Relaxed structures: Fm-3m Au(111) on Pnma Ca2SiO4(010)

8 cells of Au(111) on 1 of Ca2SiO4(010), with [1-21] along [001]; the film is strained by +0.7% and −3.9% in the plane and +2.1% along its normal. The learned potential PET-MAD placed the film on the substrate, for up to three pairs of terminations. DFT then relaxed up to 6 Å on each side of the interface, with the rest of the substrate held and the rest of the film rigid, and the same atoms of each slab alone.

The interface (Au40Ca24O48Si12), relaxed in r2SCAN+rVV10:
124
Lattice="5.0723 0 0 0 11.1736 0 0 0 44.8" pbc="T T F"
O 3.615 1.5 6.544
Ca 4.864 10.66 6.523
O 4.601 8.242 7.017
O 4.279 5.368 7.67
O 1.182 0.945 7.79
Si 2.817 1.035 7.877
Ca 4.944 3.193 7.904
Si 4.879 6.88 7.964
O 3.411 10.685 8.122
O 1.393 6.76 8.167
Ca 2.585 8.597 8.296
O 3.419 1.922 9.132
Ca 2.632 5.454 9.416
O 4.052 7.295 9.372
Ca 5.036 0.123 9.684
O 0.966 3.671 9.946
O 1.412 9.444 10.022
O 1.086 5.967 11.232
O 1.507 0.483 11.329
Ca 2.578 2.485 11.321
Si 0.379 4.486 11.258
O 3.826 4.514 11.276
Ca 5.062 7.978 11.294
Si 2.149 10.131 11.312
O 3.771 10.173 11.279
O 1.028 3.767 12.599
O 1.508 9.353 12.599
Ca 0 0 12.971
Ca 2.536 5.587 12.971
O 3.564 1.82 13.344
O 4.044 7.407 13.344
O 1.276 1.039 14.658
Si 2.902 1.081 14.658
Ca 0.053 3.136 14.658
O 4.046 5.149 14.658
O 1.26 6.626 14.658
Si 4.707 6.668 14.658
Ca 2.483 8.723 14.658
O 3.563 10.736 14.658
O 3.564 1.82 15.972
O 4.044 7.407 15.972
Ca 0 0 16.344
Ca 2.536 5.587 16.344
O 1.028 3.767 16.716
O 1.508 9.353 16.716
O 1.51 0.437 18.03
Ca 2.59 2.45 18.03
Si 0.366 4.506 18.03
O 3.812 4.548 18.03
O 1.026 6.024 18.03
Ca 5.019 8.037 18.03
Si 2.17 10.092 18.03
O 3.796 10.135 18.03
O 1.028 3.767 19.344
O 1.508 9.353 19.344
Ca 0 0 19.717
Ca 2.536 5.587 19.717
O 3.564 1.82 20.089
O 4.044 7.407 20.089
Ca 0.044 3.107 21.348
O 1.289 1.041 21.419
Si 2.914 1.08 21.415
O 4.047 5.128 21.37
O 1.251 6.62 21.399
Si 4.698 6.651 21.385
Ca 2.499 8.771 21.42
O 3.609 10.76 21.438
O 3.551 1.87 22.715
O 4.005 7.352 22.699
Ca 2.517 5.543 23.006
Ca 0.025 0.092 23.262
O 0.993 3.744 23.39
O 1.476 9.421 23.405
Ca 0.004 8.142 24.586
O 3.841 10.004 24.625
Ca 2.501 2.388 24.698
Si 0.338 4.487 24.697
O 0.946 6.026 24.688
O 3.785 4.512 24.758
Si 2.241 10.02 24.773
O 1.651 0.362 24.924
O 1.749 8.915 25.909
O 1.108 3.791 25.961
Ca 2.472 5.616 26.258
Au 1.381 9.173 28.126
Au 3.936 10.549 28.344
Au 1.385 0.768 28.358
Au 3.914 2.142 28.428
Au 3.877 7.727 28.388
Au 1.388 3.548 28.488
Au 3.96 4.93 28.668
Au 1.296 6.436 28.728
Au 4.917 9.131 30.747
Au 2.325 10.516 30.805
Au 4.842 0.709 30.882
Au 2.28 2.114 30.889
Au 2.334 7.789 30.94
Au 4.811 3.489 30.95
Au 2.234 4.915 30.96
Au 4.773 6.354 31.019
Au 3.151 0.738 33.308
Au 0.615 2.134 33.308
Au 3.151 3.531 33.308
Au 0.615 4.928 33.308
Au 3.151 6.324 33.308
Au 0.615 7.721 33.308
Au 3.151 9.118 33.308
Au 0.615 10.514 33.308
Au 1.465 0.733 35.734
Au 4.001 2.13 35.734
Au 1.465 3.527 35.734
Au 4.001 4.923 35.734
Au 1.465 6.32 35.734
Au 4.001 7.717 35.734
Au 1.465 9.114 35.734
Au 4.001 10.51 35.734
Au 4.853 0.734 38.226
Au 2.317 2.13 38.226
Au 4.853 3.527 38.226
Au 2.317 4.924 38.226
Au 4.853 6.32 38.226
Au 2.317 7.717 38.226
Au 4.853 9.114 38.226
Au 2.317 10.511 38.226

The strained slab of Fm-3m Au(111) alone (Au40), relaxed in r2SCAN+rVV10:
40
Lattice="5.0723 0 0 0 11.1736 0 0 0 23.04" pbc="T T F"
Au 1.415 0.736 6.685
Au 3.951 2.133 6.684
Au 1.415 3.529 6.685
Au 3.951 4.926 6.685
Au 1.415 6.323 6.685
Au 3.951 7.719 6.685
Au 1.415 9.116 6.685
Au 3.952 10.513 6.685
Au 4.825 0.743 9.133
Au 2.29 2.139 9.133
Au 4.826 3.536 9.133
Au 2.29 4.933 9.133
Au 4.825 6.329 9.133
Au 2.289 7.726 9.133
Au 4.825 9.123 9.133
Au 2.289 10.52 9.133
Au 3.158 0.748 11.522
Au 0.622 2.144 11.522
Au 3.158 3.541 11.522
Au 0.622 4.938 11.522
Au 3.158 6.334 11.522
Au 0.622 7.731 11.522
Au 3.158 9.128 11.522
Au 0.622 10.524 11.522
Au 1.471 0.743 13.948
Au 4.007 2.14 13.948
Au 1.471 3.537 13.948
Au 4.007 4.933 13.948
Au 1.471 6.33 13.948
Au 4.007 7.727 13.948
Au 1.471 9.123 13.948
Au 4.007 10.52 13.948
Au 4.859 0.744 16.44
Au 2.323 2.14 16.44
Au 4.859 3.537 16.44
Au 2.323 4.934 16.44
Au 4.859 6.33 16.44
Au 2.323 7.727 16.44
Au 4.859 9.124 16.44
Au 2.323 10.521 16.44
